Relaxed structures: Fm-3m Rh(111) on Ia-3 Sc2O3(100)

15 cells of Rh(111) on 1 of Sc2O3(100), with [31-4] along [001]; the film is strained by +3.7% and −0.2% in the plane and −0.8% along its normal. The learned potential PET-MAD placed the film on the substrate, for up to three pairs of terminations. DFT then relaxed up to 6 Å on each side of the interface, with the rest of the substrate held and the rest of the film rigid, and the same atoms of each slab alone.

The interface (O96Rh90Sc64), relaxed in r2SCAN+rVV10:
250
Lattice="9.8413 0 0 0 9.8413 0 0 0 48" pbc="T T F"
O 6.272 3.726 7.17
O 8.486 6.121 7.168
Sc 5.436 2.523 8.328
Sc 7.379 4.925 8.285
Sc 9.33 7.316 8.332
Sc 2.461 0.001 8.738
O 3.631 1.706 9.017
O 1.294 8.139 9.015
O 6.395 1.089 9.318
O 8.736 3.509 9.324
O 6.023 6.335 9.323
O 8.369 8.752 9.319
O 1.22 0.989 9.824
O 6.046 3.674 9.84
O 8.712 6.167 9.84
O 3.703 8.853 9.825
Sc 7.507 2.391 10.491
Sc 7.256 7.45 10.492
Sc 5.036 0.363 10.596
Sc 9.727 9.479 10.597
Sc 2.496 2.328 10.69
Sc 9.573 4.614 10.711
Sc 5.191 5.227 10.712
Sc 2.428 7.515 10.691
O 3.816 3.744 11.516
O 1.106 6.099 11.516
O 8.817 1.152 11.575
O 5.946 8.691 11.575
O 1.144 3.413 11.826
O 3.778 6.429 11.826
O 3.425 1.072 11.897
O 1.496 8.77 11.897
O 6.117 1.499 12.025
O 8.262 3.804 11.978
O 6.502 6.04 11.977
O 8.647 8.345 12.025
Sc 2.46 4.919 12.643
Sc 7.38 0 12.729
Sc 9.483 2.446 13.059
Sc 4.604 2.463 13.054
Sc 0.318 7.379 13.054
Sc 5.28 7.397 13.059
Sc 2.46 0 13.428
Sc 7.38 4.921 13.46
O 1.17 1.522 14.119
O 6.091 3.399 14.119
O 8.671 6.442 14.119
O 3.75 8.32 14.119
O 8.32 1.066 14.223
O 3.399 3.855 14.223
O 1.522 5.987 14.223
O 6.442 8.775 14.223
O 3.855 1.17 14.575
O 8.775 3.75 14.575
O 5.987 6.091 14.575
O 1.066 8.671 14.575
Sc 0 0.351 15.513
Sc 2.46 2.46 15.513
Sc 7.381 2.46 15.513
Sc 4.921 4.57 15.513
Sc 0 5.272 15.513
Sc 2.46 7.381 15.513
Sc 7.381 7.381 15.513
Sc 4.921 9.49 15.513
O 5.987 1.17 16.452
O 1.066 3.75 16.452
O 3.855 6.091 16.452
O 8.775 8.671 16.452
O 1.522 1.066 16.803
O 6.442 3.855 16.803
O 8.32 5.987 16.803
O 3.399 8.775 16.803
O 8.671 1.522 16.908
O 3.75 3.399 16.908
O 1.17 6.442 16.908
O 6.091 8.32 16.908
Sc 7.381 0 17.623
Sc 2.46 4.921 17.623
Sc 0.351 2.46 17.974
Sc 5.272 2.46 17.974
Sc 4.57 7.381 17.974
Sc 9.49 7.381 17.974
Sc 2.46 0 18.325
Sc 7.381 4.921 18.325
O 3.75 1.522 19.04
O 8.671 3.399 19.04
O 6.091 6.442 19.04
O 1.17 8.32 19.04
O 6.442 1.066 19.144
O 1.522 3.855 19.144
O 3.399 5.987 19.144
O 8.32 8.775 19.144
O 1.066 1.17 19.495
O 5.987 3.75 19.495
O 8.775 6.091 19.495
O 3.855 8.671 19.495
Sc 4.921 0.351 20.434
Sc 2.46 2.46 20.434
Sc 7.381 2.46 20.434
Sc 0 4.57 20.434
Sc 4.921 5.272 20.434
Sc 2.46 7.381 20.434
Sc 7.381 7.381 20.434
Sc 0 9.49 20.434
O 8.775 1.17 21.373
O 3.855 3.75 21.373
O 1.066 6.091 21.373
O 5.987 8.671 21.373
O 3.399 1.066 21.724
O 8.32 3.855 21.724
O 6.442 5.987 21.724
O 1.522 8.775 21.724
O 6.091 1.522 21.828
O 1.17 3.399 21.828
O 3.75 6.442 21.828
O 8.671 8.32 21.828
Sc 7.38 0.001 22.507
Sc 2.456 4.922 22.484
Sc 4.562 2.443 22.891
Sc 9.517 2.459 22.901
Sc 0.358 7.395 22.897
Sc 5.243 7.389 22.901
Sc 2.458 9.84 23.24
Sc 7.386 4.924 23.308
O 1.184 1.509 23.937
O 3.731 8.335 23.946
O 8.332 1.053 24.025
O 3.339 3.826 23.974
O 1.568 6.007 23.992
O 6.424 8.796 24.028
O 6.064 3.424 24.105
O 8.703 6.425 24.124
O 3.886 1.163 24.383
O 8.756 3.739 24.435
O 6.017 6.112 24.424
O 1.027 8.677 24.381
Sc 4.695 4.625 25.207
Sc 7.397 2.28 25.27
Sc 0.224 5.233 25.251
Sc 7.362 7.569 25.27
Sc 0.035 0.332 25.381
Sc 2.543 2.377 25.425
Sc 2.375 7.472 25.448
Sc 4.87 9.505 25.395
O 6.152 1.021 26.201
O 3.796 6.15 26.197
O 8.608 8.819 26.211
O 1.114 3.703 26.251
O 1.472 1.081 26.608
O 3.809 3.501 26.567
O 1.153 6.325 26.631
O 3.452 8.744 26.638
O 8.658 1.635 26.745
O 6.103 8.197 26.755
Sc 7.377 0.011 27.415
Sc 2.502 4.902 27.364
Sc 0.451 2.347 27.669
Sc 4.503 7.463 27.684
O 1.88 3.495 28.822
O 3.935 5.664 28.766
Rh 9.362 0.043 30.124
Rh 6.767 0.694 30.124
Rh 8.667 2.647 30.141
Rh 3.541 3.953 30.134
Rh 0.766 4.668 30.119
Rh 8.064 5.298 30.146
Rh 5.527 5.995 30.118
Rh 2.784 6.689 30.135
Rh 0.188 7.275 30.141
Rh 7.418 7.94 30.129
Rh 2.16 9.235 30.146
Rh 4.163 1.34 30.163
Rh 1.479 1.923 30.175
Rh 6.132 3.301 30.16
Rh 4.82 8.648 30.165
Rh 9.594 5.743 32.245
Rh 6.937 6.406 32.247
Rh 1.051 0.511 32.258
Rh 8.275 1.149 32.285
Rh 5.648 1.819 32.283
Rh 3.052 2.513 32.266
Rh 0.385 3.117 32.3
Rh 7.612 3.796 32.284
Rh 4.969 4.435 32.26
Rh 2.362 5.096 32.304
Rh 4.345 7.076 32.294
Rh 1.718 7.712 32.25
Rh 8.927 8.372 32.272
Rh 6.326 9.034 32.298
Rh 3.667 9.7 32.287
Rh 5.191 0.303 34.431
Rh 2.558 0.948 34.437
Rh 9.791 1.608 34.431
Rh 7.163 2.273 34.429
Rh 4.545 2.929 34.446
Rh 1.913 3.577 34.434
Rh 9.124 4.248 34.429
Rh 6.522 4.909 34.438
Rh 3.887 5.551 34.434
Rh 1.248 6.217 34.423
Rh 5.855 7.515 34.431
Rh 3.216 8.183 34.427
Rh 7.822 9.488 34.438
Rh 8.477 6.885 34.453
Rh 0.576 8.825 34.457
Rh 9.332 0.102 36.611
Rh 6.708 0.758 36.611
Rh 4.084 1.415 36.611
Rh 1.459 2.071 36.611
Rh 8.676 2.727 36.611
Rh 6.052 3.383 36.611
Rh 3.428 4.039 36.611
Rh 0.803 4.695 36.611
Rh 8.02 5.351 36.611
Rh 5.396 6.007 36.611
Rh 2.772 6.663 36.611
Rh 0.147 7.319 36.611
Rh 7.364 7.976 36.611
Rh 4.74 8.632 36.611
Rh 2.115 9.288 36.611
Rh 1.004 0.55 38.757
Rh 8.221 1.206 38.757
Rh 5.597 1.862 38.757
Rh 2.972 2.518 38.757
Rh 0.348 3.175 38.757
Rh 7.565 3.831 38.757
Rh 4.941 4.487 38.757
Rh 2.316 5.143 38.757
Rh 9.533 5.799 38.757
Rh 6.909 6.455 38.757
Rh 4.284 7.111 38.757
Rh 1.66 7.767 38.757
Rh 8.877 8.423 38.757
Rh 6.253 9.079 38.757
Rh 3.628 9.735 38.757
Rh 5.147 0.347 40.866
Rh 2.522 1.003 40.866
Rh 9.739 1.659 40.866
Rh 7.115 2.315 40.866
Rh 4.491 2.972 40.866
Rh 1.866 3.628 40.866
Rh 9.083 4.284 40.866
Rh 6.459 4.94 40.866
Rh 3.835 5.596 40.866
Rh 1.21 6.252 40.866
Rh 8.427 6.908 40.866
Rh 5.803 7.564 40.866
Rh 3.179 8.22 40.866
Rh 0.554 8.876 40.866
Rh 7.771 9.532 40.866

The strained slab of Fm-3m Rh(111) alone (Rh90), relaxed in r2SCAN+rVV10:
90
Lattice="9.8413 0 0 0 9.8413 0 0 0 24" pbc="T T F"
Rh 9.37 0.058 6.646
Rh 6.746 0.714 6.646
Rh 4.121 1.37 6.646
Rh 1.497 2.026 6.646
Rh 8.714 2.682 6.646
Rh 6.09 3.339 6.646
Rh 3.466 3.995 6.646
Rh 0.841 4.651 6.646
Rh 8.058 5.307 6.646
Rh 5.433 5.963 6.646
Rh 2.809 6.619 6.646
Rh 0.185 7.275 6.646
Rh 7.402 7.931 6.646
Rh 4.778 8.588 6.646
Rh 2.153 9.243 6.646
Rh 1.048 0.507 8.759
Rh 8.264 1.163 8.759
Rh 5.64 1.819 8.759
Rh 3.016 2.475 8.759
Rh 0.392 3.131 8.759
Rh 7.609 3.788 8.76
Rh 4.984 4.444 8.76
Rh 2.36 5.1 8.76
Rh 9.577 5.756 8.759
Rh 6.952 6.412 8.759
Rh 4.328 7.068 8.759
Rh 1.704 7.724 8.759
Rh 8.921 8.38 8.759
Rh 6.296 9.036 8.759
Rh 3.672 9.692 8.76
Rh 5.19 0.301 10.914
Rh 2.566 0.957 10.914
Rh 9.783 1.613 10.914
Rh 7.158 2.269 10.914
Rh 4.534 2.926 10.914
Rh 1.909 3.582 10.914
Rh 9.126 4.238 10.914
Rh 6.502 4.894 10.914
Rh 3.878 5.55 10.914
Rh 1.253 6.206 10.914
Rh 8.47 6.862 10.914
Rh 5.846 7.518 10.914
Rh 3.222 8.174 10.914
Rh 0.597 8.831 10.914
Rh 7.814 9.486 10.914
Rh 9.328 0.101 13.092
Rh 6.703 0.758 13.092
Rh 4.079 1.414 13.092
Rh 1.455 2.07 13.092
Rh 8.672 2.726 13.092
Rh 6.047 3.382 13.092
Rh 3.423 4.038 13.092
Rh 0.799 4.694 13.092
Rh 8.016 5.35 13.092
Rh 5.391 6.006 13.092
Rh 2.767 6.662 13.092
Rh 0.142 7.318 13.092
Rh 7.359 7.975 13.092
Rh 4.735 8.631 13.092
Rh 2.111 9.287 13.092
Rh 0.999 0.549 15.238
Rh 8.216 1.205 15.238
Rh 5.592 1.861 15.238
Rh 2.967 2.518 15.238
Rh 0.343 3.174 15.238
Rh 7.56 3.83 15.238
Rh 4.936 4.486 15.238
Rh 2.311 5.142 15.238
Rh 9.528 5.798 15.238
Rh 6.904 6.454 15.238
Rh 4.28 7.11 15.238
Rh 1.655 7.766 15.238
Rh 8.872 8.422 15.238
Rh 6.248 9.078 15.238
Rh 3.624 9.734 15.238
Rh 5.142 0.346 17.347
Rh 2.518 1.002 17.347
Rh 9.735 1.658 17.347
Rh 7.11 2.314 17.347
Rh 4.486 2.97 17.347
Rh 1.862 3.627 17.347
Rh 9.079 4.283 17.347
Rh 6.454 4.939 17.347
Rh 3.83 5.595 17.347
Rh 1.206 6.251 17.347
Rh 8.422 6.907 17.347
Rh 5.798 7.563 17.347
Rh 3.174 8.219 17.347
Rh 0.549 8.875 17.347
Rh 7.766 9.531 17.347

The interface (O96Rh90Sc64), relaxed in r2SCAN+rVV10:
250
Lattice="9.8413 0 0 0 9.8413 0 0 0 48" pbc="T T F"
O 8.388 6.138 7.281
Sc 9.37 7.322 8.444
Sc 4.569 7.184 8.471
Sc 7.641 4.934 8.659
Sc 2.415 0.118 8.8
O 1.343 8.156 8.993
O 3.66 1.528 9.286
O 8.879 3.501 9.349
O 6.145 6.564 9.263
O 3.496 5.941 9.382
O 8.446 8.693 9.442
O 6.584 0.968 9.478
O 3.908 8.7 9.496
O 6.215 3.91 9.74
O 1.175 1.056 9.898
O 8.749 6.106 9.938
Sc 5.095 0.454 10.492
Sc 7.415 2.397 10.453
Sc 5.031 5.153 10.684
Sc 2.434 7.289 10.673
Sc 7.355 7.495 10.745
Sc 9.763 9.535 10.732
Sc 2.573 2.319 10.781
Sc 9.694 4.529 10.842
O 3.891 3.724 11.625
O 1.097 6.072 11.595
O 5.934 8.697 11.624
O 8.801 1.177 11.657
O 1.532 8.728 11.903
O 3.427 1.044 11.992
O 1.197 3.401 11.953
O 8.313 3.835 12.038
O 6.449 6.015 11.976
O 3.746 6.428 12.047
O 6.106 1.559 12.053
O 8.649 8.365 12.137
Sc 7.33 0.061 12.788
Sc 2.495 4.914 12.774
Sc 4.619 2.433 13.138
Sc 9.478 2.442 13.14
Sc 0.35 7.385 13.138
Sc 5.262 7.389 13.119
Sc 7.369 4.925 13.497
Sc 2.473 9.826 13.475
O 1.17 1.522 14.191
O 6.091 3.399 14.191
O 8.671 6.442 14.191
O 3.75 8.32 14.191
O 8.32 1.066 14.295
O 3.399 3.855 14.295
O 1.522 5.987 14.295
O 6.442 8.775 14.295
O 3.855 1.17 14.646
O 8.775 3.75 14.646
O 5.987 6.091 14.646
O 1.066 8.671 14.646
Sc 0 0.351 15.585
Sc 2.46 2.46 15.585
Sc 7.381 2.46 15.585
Sc 4.921 4.57 15.585
Sc 0 5.272 15.585
Sc 2.46 7.381 15.585
Sc 7.381 7.381 15.585
Sc 4.921 9.49 15.585
O 5.987 1.17 16.524
O 1.066 3.75 16.524
O 3.855 6.091 16.524
O 8.775 8.671 16.524
O 1.522 1.066 16.875
O 6.442 3.855 16.875
O 8.32 5.987 16.875
O 3.399 8.775 16.875
O 8.671 1.522 16.98
O 3.75 3.399 16.98
O 1.17 6.442 16.98
O 6.091 8.32 16.98
Sc 7.381 0 17.694
Sc 2.46 4.921 17.694
Sc 0.351 2.46 18.046
Sc 5.272 2.46 18.046
Sc 4.57 7.381 18.046
Sc 9.49 7.381 18.046
Sc 2.46 0 18.397
Sc 7.381 4.921 18.397
O 3.75 1.522 19.112
O 8.671 3.399 19.112
O 6.091 6.442 19.112
O 1.17 8.32 19.112
O 6.442 1.066 19.216
O 1.522 3.855 19.216
O 3.399 5.987 19.216
O 8.32 8.775 19.216
O 1.066 1.17 19.567
O 5.987 3.75 19.567
O 8.775 6.091 19.567
O 3.855 8.671 19.567
Sc 4.921 0.351 20.506
Sc 2.46 2.46 20.506
Sc 7.381 2.46 20.506
Sc 0 4.57 20.506
Sc 4.921 5.272 20.506
Sc 2.46 7.381 20.506
Sc 7.381 7.381 20.506
Sc 0 9.49 20.506
O 8.775 1.17 21.445
O 3.855 3.75 21.445
O 1.066 6.091 21.445
O 5.987 8.671 21.445
O 3.399 1.066 21.796
O 8.32 3.855 21.796
O 6.442 5.987 21.796
O 1.522 8.775 21.796
O 6.091 1.522 21.9
O 1.17 3.399 21.9
O 3.75 6.442 21.9
O 8.671 8.32 21.9
Sc 7.366 0.006 22.608
Sc 2.469 4.921 22.6
Sc 4.572 2.449 22.95
Sc 9.499 2.458 22.942
Sc 0.359 7.399 22.966
Sc 5.229 7.405 22.978
Sc 7.379 4.95 23.314
Sc 2.496 9.795 23.314
O 1.189 1.482 23.956
O 6.097 3.434 23.975
O 8.307 1.093 24.111
O 3.397 3.823 24.102
O 1.513 5.992 24.082
O 3.733 8.295 24.097
O 6.411 8.796 24.137
O 8.656 6.46 24.181
O 3.907 1.143 24.477
O 8.775 3.771 24.482
O 5.981 6.123 24.464
O 1.044 8.668 24.453
Sc 2.504 2.361 25.331
Sc 7.377 2.505 25.338
Sc 0.136 5.313 25.289
Sc -0.001 0.309 25.359
Sc 4.892 4.645 25.361
Sc 7.271 7.534 25.383
Sc 2.419 7.52 25.65
Sc 4.785 9.409 25.631
O 1.121 3.746 26.189
O 3.674 5.978 26.216
O 8.657 8.763 26.242
O 6.017 1.141 26.465
O 1.418 1.124 26.621
O 6.419 3.888 26.627
O 3.304 8.87 26.74
O 8.606 1.614 26.797
O 3.731 3.31 26.78
O 1.036 6.348 26.805
O 6.162 8.309 26.895
Sc 2.408 4.962 27.279
Sc 7.424 9.752 27.401
Sc 0.387 2.415 27.528
Sc 5.346 2.622 27.6
O 1.467 3.742 28.837
Rh 5.866 8.145 29.926
Rh 3.884 0.264 29.989
Rh 6.482 0.944 30.035
Rh 9.066 1.532 30.048
Rh 7.159 3.546 30.029
Rh 9.697 4.246 30.014
Rh 5.19 5.52 30.017
Rh 7.816 6.17 30.017
Rh 0.589 6.871 29.966
Rh 3.245 7.48 29.984
Rh 8.483 8.784 30.026
Rh 1.245 9.463 30.002
Rh 1.959 2.16 30.05
Rh 4.543 2.892 30.123
Rh 2.616 4.9 30.083
Rh 9.588 0.052 32.148
Rh 2.362 0.715 32.134
Rh 8.277 4.658 32.145
Rh 3.67 5.975 32.124
Rh 6.3 6.639 32.126
Rh 8.937 7.26 32.146
Rh 1.714 7.932 32.117
Rh 4.348 8.583 32.118
Rh 6.951 9.232 32.132
Rh 4.968 1.351 32.174
Rh 7.59 2.042 32.17
Rh 0.383 2.686 32.163
Rh 2.995 3.334 32.232
Rh 5.651 4.016 32.173
Rh 1.031 5.32 32.182
Rh 8.065 0.508 34.293
Rh 0.848 1.156 34.302
Rh 3.46 1.802 34.322
Rh 6.081 2.485 34.307
Rh 8.701 3.144 34.309
Rh 1.479 3.796 34.324
Rh 4.122 4.466 34.312
Rh 6.729 5.124 34.324
Rh 9.36 5.762 34.316
Rh 2.167 6.424 34.301
Rh 4.802 7.088 34.313
Rh 7.415 7.726 34.297
Rh 0.2 8.381 34.297
Rh 2.833 9.013 34.313
Rh 5.444 9.687 34.302
Rh 3.923 0.311 36.486
Rh 6.548 0.967 36.486
Rh 9.172 1.623 36.486
Rh 1.955 2.279 36.486
Rh 4.579 2.935 36.486
Rh 7.204 3.591 36.486
Rh 9.828 4.247 36.486
Rh 2.611 4.903 36.486
Rh 5.235 5.559 36.486
Rh 7.86 6.215 36.486
Rh 0.643 6.871 36.486
Rh 3.267 7.528 36.486
Rh 5.891 8.184 36.486
Rh 8.516 8.84 36.486
Rh 1.299 9.496 36.486
Rh 9.62 0.11 38.633
Rh 2.403 0.766 38.633
Rh 5.027 1.422 38.633
Rh 7.651 2.078 38.633
Rh 0.435 2.734 38.633
Rh 3.059 3.39 38.633
Rh 5.683 4.046 38.633
Rh 8.307 4.703 38.633
Rh 1.091 5.359 38.633
Rh 3.715 6.015 38.633
Rh 6.339 6.671 38.633
Rh 8.964 7.327 38.633
Rh 1.747 7.983 38.633
Rh 4.371 8.639 38.633
Rh 6.995 9.295 38.633
Rh 8.104 0.56 40.742
Rh 0.887 1.216 40.742
Rh 3.512 1.872 40.742
Rh 6.136 2.528 40.742
Rh 8.761 3.184 40.742
Rh 1.544 3.84 40.742
Rh 4.168 4.496 40.742
Rh 6.792 5.152 40.742
Rh 9.417 5.808 40.742
Rh 2.2 6.465 40.742
Rh 4.824 7.121 40.742
Rh 7.448 7.777 40.742
Rh 0.231 8.433 40.742
Rh 2.856 9.089 40.742
Rh 5.48 9.745 40.742
